Relaxed structures from a DFT study of an adatom of H on free-standing monolayer MoS2 (2H) under 2% biaxial compression

They can include metastable forms and reference structures, such as a clean host or a free molecule. Learned potentials proposed many of the starting structures, and made any amorphous part.

A slab (HMo36S72, charge -1), relaxed in r2SCAN+rVV10:
109
Lattice="18.6531 0 0 -9.3265 16.154 0 0 0 19" pbc="T T F"
S 9.327 7.175 7.342
S 7.751 9.862 7.318
S 10.903 9.862 7.318
S 0.001 1.788 7.395
S 3.103 1.792 7.384
S 6.213 1.79 7.377
S 9.327 1.79 7.372
S 12.442 1.79 7.377
S 15.551 1.791 7.384
S -1.551 4.486 7.378
S 1.552 4.486 7.378
S 4.658 4.485 7.369
S 7.769 4.482 7.359
S 10.886 4.482 7.359
S 13.997 4.485 7.369
S -3.103 7.183 7.369
S 0.001 7.183 7.375
S 3.104 7.183 7.369
S 6.207 7.176 7.351
S 12.447 7.176 7.351
S -4.663 9.884 7.372
S -1.553 9.878 7.379
S 1.555 9.878 7.379
S 4.664 9.884 7.372
S -6.243 12.583 7.408
S -3.123 12.57 7.391
S 0.001 12.567 7.385
S 3.125 12.57 7.391
S 6.245 12.583 7.408
S 9.327 12.607 7.404
S -7.784 15.24 7.427
S 7.786 15.24 7.427
S -4.674 15.254 7.393
S -1.558 15.254 7.383
S 1.56 15.254 7.383
S 4.676 15.253 7.393
Mo 9.327 10.75 8.835
Mo 7.772 2.694 8.944
Mo 10.883 2.694 8.944
Mo -3.108 5.389 8.948
Mo 3.109 5.389 8.948
Mo 6.218 5.388 8.936
Mo 9.327 5.384 8.927
Mo 12.437 5.388 8.936
Mo -4.663 8.079 8.938
Mo 4.664 8.079 8.939
Mo 7.769 8.077 8.913
Mo 10.885 8.077 8.913
Mo 6.235 10.762 8.942
Mo 12.419 10.762 8.942
Mo 0.001 0.015 8.995
Mo 3.11 0.011 8.971
Mo 6.216 0.001 8.96
Mo 9.327 0.001 8.955
Mo 12.439 0.001 8.961
Mo 15.545 0.011 8.972
Mo -1.554 2.699 8.964
Mo 1.555 2.699 8.963
Mo 4.662 2.697 8.953
Mo 13.993 2.697 8.953
Mo 0.001 5.39 8.953
Mo -1.553 8.08 8.951
Mo 1.555 8.08 8.952
Mo -3.109 10.768 8.957
Mo 0.001 10.77 8.959
Mo 3.111 10.768 8.958
Mo -4.672 13.467 8.975
Mo -1.557 13.462 8.961
Mo 1.558 13.462 8.962
Mo 4.674 13.467 8.976
Mo 7.809 13.465 9.04
Mo 10.847 13.466 9.039
S 3.115 1.813 10.543
S 6.221 1.803 10.528
S 9.327 1.803 10.523
S 12.434 1.803 10.528
S 15.539 1.813 10.543
S -1.557 4.5 10.531
S 1.558 4.5 10.531
S 4.669 4.498 10.522
S 7.776 4.496 10.512
S 10.878 4.496 10.512
S 13.985 4.498 10.522
S -3.115 7.185 10.522
S 0.001 7.185 10.529
S 3.116 7.185 10.522
S 6.229 7.19 10.509
S 9.327 7.188 10.489
S 12.426 7.19 10.508
S -4.679 9.868 10.52
S -1.555 9.87 10.535
S 1.557 9.87 10.535
S 4.68 9.867 10.52
S 7.816 9.887 10.488
S 10.839 9.887 10.487
S -3.11 12.56 10.539
S 0.001 12.564 10.536
S 3.112 12.56 10.539
S -4.661 15.264 10.548
S -1.553 15.26 10.535
S 1.555 15.259 10.535
S 4.663 15.264 10.548
S 0.001 1.821 10.553
S -6.209 12.541 10.557
S 6.211 12.54 10.557
S -7.763 15.29 10.575
S 7.765 15.29 10.576
S 9.328 12.722 10.795
H 9.33 13.84 11.682

A slab (HMo36S72, charge -1, net moment 2 μB), relaxed in r2SCAN+rVV10:
109
Lattice="18.6531 0 0 -9.3265 16.154 0 0 0 19" pbc="T T F"
S 10.882 9.865 7.345
S -6.2 12.563 7.33
S 9.311 12.556 7.338
S 0.002 1.779 7.403
S 3.103 1.778 7.407
S 6.215 1.786 7.383
S 9.324 1.79 7.375
S 12.438 1.797 7.367
S 15.549 1.79 7.384
S -1.548 4.481 7.371
S 1.555 4.474 7.378
S 4.656 4.477 7.376
S 7.77 4.48 7.368
S 10.886 4.476 7.357
S 13.987 4.477 7.36
S -3.102 7.171 7.361
S 0.003 7.175 7.368
S 3.108 7.183 7.36
S 6.213 7.174 7.363
S 9.323 7.173 7.353
S 12.439 7.172 7.355
S -4.657 9.866 7.353
S -1.549 9.874 7.365
S 1.56 9.869 7.362
S 4.656 9.87 7.359
S 7.765 9.868 7.351
S -3.11 12.572 7.375
S -0.001 12.568 7.373
S 3.111 12.568 7.374
S 6.224 12.571 7.374
S -7.762 15.263 7.404
S -4.687 15.265 7.397
S -1.56 15.26 7.381
S 1.556 15.255 7.375
S 4.669 15.258 7.382
S 7.793 15.274 7.405
Mo 10.884 2.691 8.947
Mo 6.216 5.384 8.943
Mo 9.334 5.38 8.937
Mo 12.434 5.38 8.937
Mo 15.54 5.378 8.943
Mo -4.661 8.07 8.932
Mo -1.552 8.076 8.94
Mo 1.558 8.077 8.944
Mo 4.662 8.078 8.941
Mo 7.77 8.076 8.932
Mo 10.881 8.071 8.926
Mo -6.216 10.77 8.923
Mo -3.111 10.767 8.939
Mo 0.009 10.767 8.945
Mo 3.108 10.766 8.945
Mo 6.214 10.764 8.939
Mo 9.327 10.761 8.923
Mo 10.888 13.422 8.884
Mo 0.027 0.001 9.007
Mo 12.434 0.006 8.954
Mo 15.542 0.002 8.967
Mo 1.551 2.694 8.974
Mo 4.67 2.689 8.962
Mo 7.774 2.691 8.952
Mo 13.987 2.693 8.951
Mo 17.092 2.701 8.961
Mo 0.005 5.383 8.951
Mo 3.104 5.394 8.951
Mo -4.672 13.462 8.955
Mo -1.555 13.462 8.954
Mo 1.555 13.459 8.952
Mo 4.667 13.457 8.953
Mo 7.783 13.465 8.953
Mo -3.115 16.15 8.968
Mo -6.23 16.152 9.012
Mo 0.004 16.151 8.954
S 6.227 1.797 10.54
S 9.329 1.796 10.527
S 12.434 1.803 10.534
S 15.536 1.8 10.537
S -1.557 4.5 10.532
S 1.554 4.498 10.54
S 4.664 4.497 10.527
S 7.777 4.493 10.52
S 10.887 4.487 10.523
S 13.98 4.489 10.527
S -3.11 7.179 10.515
S -0.001 7.184 10.521
S 3.111 7.192 10.53
S 6.221 7.182 10.514
S 9.329 7.181 10.509
S 12.433 7.181 10.507
S -4.67 9.867 10.508
S -1.555 9.871 10.517
S 1.56 9.867 10.528
S 4.661 9.867 10.524
S 7.779 9.87 10.51
S 10.882 9.866 10.499
S -6.232 12.561 10.512
S -3.113 12.555 10.523
S 0 12.56 10.529
S 3.111 12.56 10.527
S 6.226 12.556 10.523
S 9.344 12.555 10.503
S 7.763 15.247 10.549
S -1.548 15.253 10.537
S 1.556 15.253 10.532
S 4.657 15.252 10.535
S -0.015 1.823 10.557
S 3.12 1.823 10.553
S -4.656 15.238 10.56
S -7.756 15.34 10.735
H 1.57 0.222 11.67

A slab (HMo36S72, charge -2, net moment 3 μB), relaxed in r2SCAN+rVV10:
109
Lattice="18.6531 0 0 -9.3265 16.154 0 0 0 19" pbc="T T F"
S -6.197 12.562 7.332
S 9.309 12.563 7.332
S 0.002 1.777 7.407
S 3.11 1.775 7.408
S 6.215 1.786 7.386
S 9.324 1.797 7.369
S 12.441 1.797 7.369
S 15.549 1.787 7.386
S -1.544 4.481 7.374
S 1.555 4.472 7.383
S 4.656 4.482 7.376
S 7.778 4.479 7.364
S 10.882 4.473 7.355
S 13.988 4.479 7.363
S -3.101 7.171 7.367
S 0.002 7.182 7.364
S 3.11 7.182 7.364
S 6.212 7.172 7.366
S 9.322 7.174 7.357
S 12.443 7.173 7.358
S -4.656 9.87 7.356
S -1.542 9.871 7.363
S 1.556 9.865 7.361
S 4.655 9.872 7.363
S 7.768 9.869 7.355
S 10.881 9.866 7.351
S -3.113 12.572 7.379
S -0.002 12.568 7.377
S 3.114 12.567 7.378
S 6.224 12.571 7.379
S -7.772 15.257 7.398
S -4.688 15.271 7.4
S -1.557 15.26 7.382
S 1.555 15.255 7.379
S 4.669 15.261 7.384
S 7.801 15.27 7.4
Mo 10.882 2.69 8.95
Mo 6.222 5.378 8.947
Mo 9.334 5.381 8.941
Mo 12.431 5.378 8.941
Mo 15.544 5.377 8.947
Mo -4.658 8.077 8.936
Mo -1.548 8.08 8.945
Mo 1.556 8.075 8.948
Mo 4.66 8.081 8.945
Mo 7.77 8.076 8.936
Mo 10.882 8.068 8.93
Mo -6.216 10.773 8.927
Mo -3.104 10.763 8.944
Mo 0.008 10.767 8.95
Mo 3.104 10.765 8.95
Mo 6.217 10.762 8.944
Mo 9.326 10.774 8.927
Mo 10.882 13.419 8.888
Mo 9.329 0.01 8.957
Mo 12.434 0.009 8.957
Mo 1.555 2.685 8.977
Mo 4.673 2.698 8.964
Mo 7.778 2.695 8.954
Mo 13.987 2.697 8.954
Mo 17.093 2.698 8.964
Mo 0.006 5.396 8.955
Mo 3.104 5.395 8.955
Mo -4.675 13.47 8.958
Mo -1.557 13.463 8.957
Mo 1.555 13.455 8.956
Mo 4.668 13.463 8.957
Mo 7.787 13.468 8.958
Mo -6.24 16.149 9.01
Mo -3.111 16.15 8.97
Mo -9.302 16.152 9.011
Mo 6.224 16.151 8.97
S 6.228 1.797 10.541
S 9.328 1.804 10.538
S 12.437 1.804 10.538
S 15.537 1.799 10.541
S -1.552 4.499 10.536
S 1.555 4.494 10.541
S 4.664 4.5 10.534
S 7.785 4.49 10.53
S 10.882 4.483 10.531
S 13.981 4.49 10.531
S -3.109 7.179 10.518
S -0.002 7.19 10.535
S 3.113 7.19 10.534
S 6.22 7.179 10.518
S 9.328 7.182 10.513
S 12.437 7.181 10.512
S -4.67 9.872 10.514
S -1.548 9.869 10.529
S 1.555 9.863 10.537
S 4.66 9.869 10.529
S 7.782 9.871 10.516
S 10.881 9.867 10.502
S -6.231 12.561 10.516
S -3.116 12.557 10.527
S -0.002 12.561 10.532
S 3.113 12.56 10.531
S 6.227 12.555 10.527
S 9.342 12.562 10.517
S -1.546 15.254 10.542
S 1.555 15.254 10.534
S 4.657 15.256 10.54
S -0.014 1.822 10.56
S 3.127 1.82 10.558
S -4.658 15.244 10.563
S 7.771 15.244 10.562
S -7.773 15.331 10.757
H 1.561 0.234 11.668

A slab (HMo36S72, charge -2, net moment 1 μB), relaxed in r2SCAN+rVV10:
109
Lattice="18.6531 0 0 -9.3265 16.154 0 0 0 19" pbc="T T F"
S 9.321 1.793 7.347
S 12.427 1.799 7.326
S 15.547 1.817 7.305
S 10.879 4.492 7.347
S 13.988 4.497 7.339
S 4.645 15.242 7.305
S 1.544 15.253 7.339
S 0.004 1.756 7.401
S 3.099 1.787 7.386
S 6.212 1.797 7.367
S -1.546 4.481 7.362
S 1.552 4.478 7.379
S 4.66 4.483 7.372
S 7.762 4.493 7.355
S -3.102 7.188 7.358
S 0.007 7.176 7.366
S 3.107 7.18 7.368
S 6.219 7.183 7.372
S 9.322 7.183 7.367
S 12.432 7.188 7.361
S -4.663 9.875 7.367
S -1.558 9.874 7.357
S 1.561 9.867 7.367
S 4.67 9.878 7.379
S 7.773 9.884 7.386
S 10.881 9.886 7.374
S -6.231 12.571 7.378
S -3.112 12.561 7.367
S -0.004 12.554 7.359
S 3.118 12.559 7.362
S 6.253 12.58 7.4
S 9.318 12.584 7.418
S -4.675 15.249 7.374
S 7.802 15.239 7.376
S -7.794 15.253 7.419
S -1.564 15.254 7.362
Mo 15.529 0.008 8.822
Mo 9.327 -0.002 8.926
Mo 12.434 0.001 8.902
Mo 7.776 2.701 8.935
Mo 10.88 2.693 8.917
Mo 13.987 2.692 8.902
Mo 17.082 2.68 8.931
Mo -0.004 5.385 8.947
Mo 6.217 5.385 8.946
Mo 9.321 5.376 8.935
Mo 12.436 5.384 8.926
Mo 15.541 5.384 8.928
Mo -4.662 8.076 8.938
Mo -1.548 8.086 8.941
Mo 1.554 8.077 8.949
Mo 10.883 8.081 8.944
Mo -3.106 10.767 8.944
Mo -0.005 10.758 8.941
Mo 3.107 10.772 8.947
Mo -1.553 13.46 8.938
Mo 1.554 13.464 8.928
Mo 4.665 13.481 8.931
Mo -3.112 16.15 8.944
Mo 1.555 2.689 8.966
Mo 4.661 2.69 8.952
Mo 3.108 5.389 8.952
Mo 4.659 8.075 8.952
Mo 7.773 8.079 8.952
Mo -6.212 10.775 8.956
Mo 6.22 10.77 8.966
Mo 9.333 10.763 8.964
Mo -7.761 13.454 8.989
Mo -4.666 13.452 8.956
Mo 7.797 13.513 9.032
Mo 9.294 16.105 9.032
Mo -6.209 16.151 8.964
S 15.536 1.749 10.476
S -0.018 1.807 10.545
S 3.113 1.795 10.537
S 6.228 1.797 10.52
S 9.338 1.792 10.504
S 12.439 1.792 10.482
S -1.569 4.475 10.507
S 1.55 4.494 10.532
S 4.667 4.486 10.528
S 7.772 4.487 10.523
S 10.888 4.478 10.504
S 13.99 4.471 10.499
S -3.106 7.176 10.512
S -0.001 7.178 10.527
S 3.104 7.182 10.534
S 6.22 7.176 10.528
S 9.329 7.169 10.52
S 12.439 7.171 10.51
S -4.652 9.862 10.524
S -1.556 9.872 10.527
S 1.555 9.873 10.527
S 4.654 9.872 10.532
S 7.774 9.868 10.537
S 10.894 9.865 10.537
S -3.096 12.559 10.524
S 0.005 12.563 10.512
S 3.112 12.582 10.508
S 6.197 12.573 10.545
S -4.651 15.248 10.537
S -1.546 15.257 10.511
S 1.568 15.264 10.499
S 4.699 15.286 10.476
S 9.352 12.539 10.571
S -6.202 12.554 10.555
S -7.739 15.246 10.57
S 7.9 15.182 10.808
H 8.869 14.623 11.695

A slab (HMo36S72, charge +1), relaxed in HSE06:
109
Lattice="18.5239 0 0 -9.262 16.0422 0 0 0 19" pbc="T T F"
S 0.016 1.78 7.308
S 3.099 1.777 7.303
S 6.185 1.778 7.293
S 9.272 1.778 7.294
S 12.359 1.777 7.303
S 15.441 1.78 7.308
S -1.533 4.446 7.302
S 4.643 4.45 7.293
S 10.815 4.449 7.294
S 1.557 4.45 7.298
S 7.729 4.45 7.292
S 13.901 4.45 7.298
S -3.078 7.122 7.293
S 0.011 7.122 7.293
S 3.099 7.123 7.293
S 6.186 7.123 7.293
S 9.271 7.123 7.293
S 12.359 7.123 7.293
S -4.623 9.798 7.293
S -1.533 9.798 7.292
S 1.556 9.798 7.293
S 4.642 9.795 7.298
S 7.728 9.796 7.303
S 10.815 9.795 7.298
S -6.168 12.474 7.301
S -3.078 12.473 7.293
S 0.012 12.473 7.293
S 3.101 12.473 7.302
S 6.185 12.464 7.308
S 9.271 12.464 7.308
S -7.702 15.149 7.308
S -4.619 15.147 7.298
S -1.533 15.146 7.293
S 1.553 15.147 7.298
S 4.635 15.149 7.308
S 7.729 15.145 7.355
Mo 0.049 0.016 8.89
Mo 15.409 0.016 8.89
Mo -1.533 2.667 8.878
Mo 1.558 2.675 8.875
Mo 4.645 2.67 8.866
Mo 7.729 2.669 8.862
Mo 10.812 2.67 8.866
Mo 13.899 2.675 8.876
Mo -3.079 5.342 8.867
Mo 0.013 5.342 8.867
Mo 3.101 5.343 8.864
Mo 6.186 5.341 8.862
Mo 9.271 5.341 8.862
Mo 12.357 5.343 8.864
Mo -4.621 8.015 8.862
Mo -1.533 8.015 8.861
Mo 1.555 8.015 8.862
Mo 4.642 8.012 8.864
Mo 7.729 8.011 8.866
Mo 10.816 8.012 8.864
Mo -6.165 10.687 8.866
Mo -3.077 10.689 8.861
Mo 0.011 10.689 8.861
Mo 3.098 10.686 8.867
Mo 6.181 10.681 8.875
Mo 9.277 10.681 8.875
Mo 7.728 13.318 8.89
Mo -7.709 13.363 8.877
Mo -4.619 13.364 8.866
Mo -1.533 13.363 8.862
Mo 1.552 13.364 8.867
Mo 4.642 13.363 8.878
Mo -6.156 16.036 8.875
Mo -3.074 16.038 8.864
Mo 0.008 16.038 8.864
Mo 3.089 16.036 8.876
S 3.109 1.783 10.441
S 6.189 1.778 10.433
S 9.268 1.778 10.434
S 12.348 1.783 10.442
S -1.533 4.459 10.438
S 1.56 4.462 10.438
S 4.645 4.453 10.433
S 7.729 4.45 10.431
S 10.812 4.453 10.434
S 13.897 4.462 10.438
S -3.077 7.127 10.432
S 0.01 7.127 10.432
S 3.097 7.124 10.432
S 6.185 7.119 10.433
S 9.273 7.12 10.433
S 12.36 7.124 10.432
S -4.618 9.796 10.431
S -1.534 9.798 10.429
S 1.551 9.796 10.432
S 4.634 9.786 10.438
S 7.729 9.784 10.441
S 10.823 9.787 10.437
S -6.157 12.467 10.437
S -3.075 12.47 10.431
S 0.007 12.47 10.432
S 3.09 12.467 10.438
S -4.607 15.144 10.437
S -1.534 15.145 10.432
S 1.541 15.144 10.438
S 7.728 15.145 10.359
S 0.022 1.804 10.453
S 15.435 1.803 10.453
S 6.168 12.447 10.453
S 9.29 12.447 10.453
S -7.678 15.142 10.453
S 4.613 15.142 10.453
H 7.72 15.15 11.708

A slab (HMo36S72, net moment 1 μB), relaxed in HSE06:
109
Lattice="18.5239 0 0 -9.262 16.0422 0 0 0 19" pbc="T T F"
S 15.443 1.803 7.341
S 4.616 15.135 7.341
S 0.006 1.76 7.415
S 3.083 1.779 7.391
S 6.169 1.782 7.373
S 9.257 1.782 7.358
S 12.348 1.783 7.351
S -1.533 4.449 7.38
S 1.546 4.446 7.391
S 4.629 4.454 7.381
S 7.715 4.458 7.368
S 10.804 4.461 7.358
S 13.896 4.466 7.357
S -3.081 7.13 7.37
S 0.006 7.125 7.38
S 3.091 7.128 7.384
S 6.175 7.132 7.381
S 9.26 7.135 7.373
S 12.35 7.135 7.366
S -4.631 9.806 7.373
S -1.54 9.801 7.373
S 1.551 9.8 7.38
S 4.64 9.807 7.391
S 7.719 9.809 7.391
S 10.804 9.809 7.381
S -6.18 12.48 7.387
S -3.089 12.476 7.373
S 0.003 12.472 7.37
S 3.098 12.472 7.38
S 6.198 12.483 7.415
S 9.253 12.487 7.416
S -1.548 15.148 7.366
S 1.537 15.143 7.357
S 7.737 15.14 7.431
S -7.732 15.154 7.416
S -4.636 15.15 7.381
Mo 9.262 -0.001 8.928
Mo 15.402 0.02 8.878
Mo 7.72 2.673 8.934
Mo 10.805 2.674 8.921
Mo 13.892 2.681 8.918
Mo -3.087 5.347 8.936
Mo 6.177 5.346 8.945
Mo 9.264 5.346 8.934
Mo 12.35 5.348 8.928
Mo -4.628 8.02 8.937
Mo -1.541 8.02 8.943
Mo 10.809 8.019 8.941
Mo -6.17 10.692 8.949
Mo -3.084 10.693 8.941
Mo 0.003 10.693 8.943
Mo -4.627 13.366 8.949
Mo -1.541 13.367 8.937
Mo 1.545 13.368 8.936
Mo -3.084 16.04 8.941
Mo 3.081 16.04 8.918
Mo 3.097 0 8.962
Mo -1.542 2.669 8.954
Mo 1.548 2.67 8.969
Mo 4.634 2.673 8.951
Mo 0.002 5.346 8.953
Mo 3.09 5.346 8.953
Mo 1.546 8.02 8.95
Mo 4.634 8.02 8.953
Mo 7.721 8.019 8.951
Mo 3.089 10.694 8.953
Mo 6.179 10.693 8.969
Mo 9.267 10.686 8.962
Mo -7.709 13.363 8.974
Mo 4.636 13.369 8.954
Mo 7.73 13.367 9.015
Mo -9.255 16.033 9.015
S -0.003 1.805 10.545
S 3.101 1.785 10.531
S 6.185 1.781 10.51
S 9.268 1.782 10.496
S 12.349 1.783 10.484
S 15.422 1.772 10.492
S -1.551 4.458 10.515
S 1.546 4.462 10.526
S 4.638 4.456 10.518
S 7.726 4.452 10.506
S 10.809 4.451 10.496
S 13.89 4.452 10.497
S -3.088 7.127 10.507
S -0.001 7.131 10.518
S 3.089 7.129 10.521
S 6.178 7.124 10.518
S 9.269 7.121 10.51
S 12.354 7.123 10.504
S -4.623 9.797 10.511
S -1.541 9.802 10.511
S 1.542 9.804 10.518
S 4.627 9.798 10.526
S 7.723 9.791 10.531
S 10.818 9.789 10.519
S 9.286 12.447 10.545
S -6.156 12.467 10.528
S -3.078 12.474 10.511
S 0.003 12.479 10.507
S 3.082 12.483 10.515
S 6.154 12.469 10.545
S -7.681 15.145 10.545
S -4.612 15.147 10.519
S -1.535 15.151 10.504
S 1.546 15.156 10.497
S 4.633 15.169 10.492
S 7.812 15.097 10.717
H 8.691 14.59 11.659

A slab (HMo36S72, net moment 1 μB), relaxed in HSE06:
109
Lattice="18.5239 0 0 -9.262 16.0422 0 0 0 19" pbc="T T F"
S 15.431 1.811 7.342
S 4.604 15.142 7.342
S -0.005 1.767 7.415
S 3.071 1.786 7.393
S 6.157 1.789 7.374
S 9.245 1.788 7.359
S 12.336 1.79 7.352
S -1.545 4.456 7.382
S 1.534 4.453 7.392
S 4.617 4.461 7.382
S 7.703 4.465 7.37
S 10.792 4.468 7.359
S 13.884 4.473 7.358
S -3.093 7.137 7.371
S -0.006 7.132 7.381
S 3.079 7.135 7.385
S 6.163 7.139 7.382
S 9.248 7.142 7.374
S 12.338 7.142 7.367
S -4.643 9.813 7.374
S -1.552 9.808 7.375
S 1.539 9.807 7.381
S 4.628 9.814 7.392
S 7.707 9.816 7.393
S 10.792 9.816 7.382
S -6.192 12.487 7.388
S -3.101 12.483 7.374
S -0.01 12.479 7.371
S 3.086 12.479 7.382
S 6.186 12.49 7.415
S 9.241 12.494 7.417
S 7.724 15.147 7.432
S -7.743 15.161 7.417
S -4.648 15.157 7.382
S -1.56 15.154 7.367
S 1.524 15.15 7.358
Mo 6.166 0.005 8.942
Mo 9.25 0.006 8.929
Mo 12.331 0.004 8.919
Mo 15.389 0.027 8.878
Mo 7.708 2.68 8.935
Mo 10.793 2.681 8.923
Mo 13.88 2.688 8.919
Mo 6.165 5.353 8.946
Mo 9.252 5.353 8.935
Mo 12.338 5.355 8.929
Mo 15.425 5.354 8.937
Mo -1.553 8.026 8.944
Mo 10.797 8.026 8.942
Mo 13.884 8.027 8.939
Mo -3.096 10.7 8.942
Mo -0.009 10.7 8.944
Mo -1.553 13.374 8.939
Mo 1.532 13.375 8.937
Mo 3.085 0.007 8.964
Mo 1.536 2.677 8.97
Mo 4.622 2.68 8.952
Mo 16.97 2.676 8.955
Mo -0.01 5.353 8.954
Mo 3.078 5.353 8.955
Mo 1.534 8.027 8.952
Mo 4.622 8.027 8.955
Mo 7.709 8.026 8.952
Mo 3.077 10.701 8.954
Mo 6.167 10.7 8.97
Mo 9.255 10.693 8.964
Mo 12.342 10.699 8.95
Mo -4.639 13.373 8.95
Mo 4.624 13.376 8.955
Mo 7.718 13.374 9.015
Mo 10.803 13.37 8.975
Mo 9.257 16.04 9.015
S -0.015 1.811 10.546
S 3.089 1.792 10.532
S 6.173 1.788 10.511
S 9.256 1.789 10.497
S 12.337 1.789 10.485
S 15.41 1.779 10.493
S -1.563 4.464 10.516
S 1.534 4.469 10.527
S 4.626 4.463 10.52
S 7.714 4.459 10.507
S 10.797 4.458 10.497
S 13.878 4.459 10.498
S -3.1 7.133 10.508
S -0.013 7.138 10.519
S 3.077 7.136 10.522
S 6.167 7.131 10.52
S 9.257 7.128 10.511
S 12.342 7.13 10.505
S -4.636 9.804 10.512
S -1.554 9.809 10.512
S 1.53 9.811 10.519
S 4.615 9.805 10.528
S 7.711 9.798 10.532
S 10.806 9.796 10.52
S -6.169 12.474 10.529
S -3.09 12.481 10.512
S -0.009 12.486 10.508
S 3.071 12.49 10.516
S 6.142 12.476 10.546
S 9.273 12.454 10.547
S -7.693 15.152 10.547
S -4.625 15.154 10.52
S -1.547 15.157 10.505
S 1.534 15.163 10.498
S 4.621 15.176 10.493
S 7.799 15.105 10.716
H 8.677 14.597 11.658

A slab (HMo36S72, charge -1), relaxed in HSE06:
109
Lattice="18.5239 0 0 -9.262 16.0422 0 0 0 19" pbc="T T F"
S 12.34 1.788 7.345
S 15.438 1.817 7.317
S 4.602 15.132 7.318
S 0.001 1.748 7.422
S 3.074 1.776 7.406
S 6.162 1.782 7.386
S 9.25 1.784 7.365
S 1.538 4.442 7.402
S -1.536 4.454 7.378
S 4.623 4.455 7.394
S 7.709 4.462 7.38
S 10.798 4.466 7.365
S 13.891 4.472 7.355
S -3.086 7.137 7.375
S 0.003 7.129 7.388
S 3.087 7.13 7.395
S 6.171 7.138 7.394
S 9.256 7.141 7.386
S 12.346 7.14 7.376
S -4.635 9.81 7.387
S -1.545 9.804 7.383
S 1.546 9.802 7.388
S 4.641 9.816 7.402
S 7.717 9.818 7.406
S 10.801 9.814 7.396
S -6.185 12.483 7.406
S -3.095 12.478 7.387
S -0.005 12.473 7.375
S 3.093 12.472 7.378
S 6.205 12.493 7.423
S 9.249 12.499 7.442
S -4.643 15.149 7.396
S -1.554 15.149 7.376
S 1.529 15.145 7.355
S 7.756 15.129 7.416
S -7.744 15.151 7.442
Mo 15.411 0.015 8.819
Mo 9.26 0 8.933
Mo 12.343 -0.001 8.906
Mo 7.715 2.674 8.944
Mo 10.801 2.676 8.923
Mo 13.891 2.68 8.906
Mo 16.962 2.668 8.94
Mo 9.26 5.35 8.944
Mo 12.348 5.349 8.933
Mo 15.433 5.349 8.935
Mo -4.631 8.021 8.947
Mo -1.544 13.368 8.947
Mo 1.54 13.37 8.935
Mo 4.627 13.387 8.941
Mo 3.094 -0.001 8.977
Mo 1.54 2.666 8.979
Mo 4.627 2.673 8.963
Mo -0.006 5.349 8.958
Mo 3.082 5.347 8.964
Mo 6.171 5.349 8.957
Mo -1.545 8.022 8.95
Mo 1.541 8.023 8.959
Mo 4.629 8.025 8.964
Mo 7.716 8.025 8.963
Mo 10.807 8.022 8.954
Mo -6.172 10.694 8.966
Mo -3.086 10.694 8.953
Mo -0.001 10.695 8.95
Mo 3.084 10.699 8.958
Mo 6.179 10.702 8.979
Mo 9.266 10.69 8.977
Mo -7.708 13.362 9
Mo -4.629 13.367 8.966
Mo 7.737 13.398 9.048
Mo -3.088 16.041 8.954
Mo 9.246 16.011 9.048
S 15.422 1.736 10.471
S 3.091 1.784 10.544
S 6.181 1.783 10.521
S 9.269 1.783 10.501
S 12.354 1.78 10.474
S -1.561 4.448 10.51
S 10.809 4.45 10.501
S 13.892 4.442 10.495
S 1.535 4.46 10.533
S 4.63 4.458 10.529
S 7.722 4.454 10.515
S -3.09 7.123 10.512
S -0.007 7.132 10.526
S 3.083 7.132 10.529
S 6.173 7.129 10.529
S 9.265 7.124 10.521
S 12.353 7.12 10.513
S -4.624 9.796 10.523
S -1.543 9.803 10.52
S 1.539 9.809 10.526
S 4.623 9.809 10.533
S 7.718 9.8 10.544
S 10.815 9.791 10.537
S -6.153 12.465 10.549
S -3.077 12.475 10.523
S 0.004 12.483 10.512
S 3.086 12.497 10.51
S -4.615 15.149 10.536
S -1.534 15.152 10.513
S 1.555 15.159 10.496
S 4.664 15.187 10.471
S -0.025 1.807 10.551
S 6.141 12.486 10.551
S 9.284 12.453 10.57
S -7.686 15.144 10.57
S 7.859 15.07 10.811
H 8.82 14.515 11.683
